Relaxed crystal structures

Sr2PO3N (C2/m), relaxed in r2SCAN:
{"group": "C2/m", "cell": {"a": 11.392, "b": 5.416, "c": 6.733, "beta": 111.8}, "sites": [["Sr", "4i", 0.5151, 0, 0.2487], ["Sr", "4i", 0.171, 0, 0.7388], ["P", "4i", 0.1735, 0, 0.2242], ["N", "4i", 0.3188, 0, 0.3744], ["O", "4i", 0.0729, 0, 0.3361], ["O", "8j", 0.1383, 0.2339, 0.0734]]}

Sr3PO4N (Cc), relaxed in r2SCAN:
{"group": "Cc", "cell": {"a": 12.555, "b": 6.957, "c": 6.95, "beta": 122.37}, "sites": [["Sr", "4a", 0.24, 0.7405, 0.24], ["Sr", "4a", -0.009, 0.068, 0.8076], ["Sr", "4a", -0.0051, 0.4378, 0.1796], ["P", "4a", 0.2422, 0.2467, 0.2405], ["N", "4a", 0.1603, 0.3797, 0.0284], ["O", "4a", 0.155, 0.1242, 0.2936], ["O", "4a", 0.3294, 0.0999, 0.2154], ["O", "4a", 0.3404, 0.3554, 0.4675], ["O", "4a", -0.014, 0.7602, -0.0102]]}

Sr3PO4N (Fmm2), relaxed in r2SCAN:
{"group": "Fmm2", "cell": {"a": 10.547, "b": 9.68, "c": 10.062}, "sites": [["Sr", "8b", 0.25, 0.25, 0.745], ["Sr", "8c", 0, 0.1812, -0.0035], ["Sr", "4a", 0, 0, 0.3023], ["Sr", "4a", 0, 0, 0.6781], ["P", "8d", 0.2501, 0, -0.004], ["N", "8d", 0.1744, 0, 0.1297], ["O", "8d", 0.1553, 0, 0.8746], ["O", "16e", 0.3421, 0.1272, 0.9763], ["O", "8c", 0, 0.2414, 0.7402]]}

Sr2PN3 (Cmcm), relaxed in r2SCAN:
{"group": "Cmcm", "cell": {"a": 11.311, "b": 5.995, "c": 5.348}, "sites": [["Sr", "8g", 0.149, 0.2711, 0.25], ["P", "4c", 0, 0.8291, 0.25], ["N", "4a", 0, 0, 0], ["N", "8g", 0.1256, 0.697, 0.25]]}

Sr3PO4N (P63mc), relaxed in r2SCAN:
{"group": "P6_3mc", "cell": {"a": 7.206, "c": 5.918}, "sites": [["Sr", "6c", 0.1704, 0.8296, 0.25], ["P", "2b", "1/3", "2/3", 0.7116], ["N", "2b", "1/3", "2/3", -0.0265], ["O", "6c", 0.4477, 0.5523, 0.5922], ["O", "2a", 0, 0, 0.0084]]}

Sr3PO4N (C2/m), relaxed in r2SCAN:
{"group": "C2/m", "cell": {"a": 9.951, "b": 9.682, "c": 7.371, "beta": 133.71}, "sites": [["Sr", "4h", 0, 0.2642, 0.5], ["Sr", "4g", 0, 0.1821, 0], ["Sr", "4i", 0.3108, 0, -0.003], ["P", "4i", 0.2489, 0, 0.4962], ["N", "4i", 0.2815, 0, 0.3164], ["O", "4i", 0.035, 0, 0.3398], ["O", "8j", 0.3364, 0.1269, 0.6827], ["O", "4e", 0.25, 0.25, 0]]}
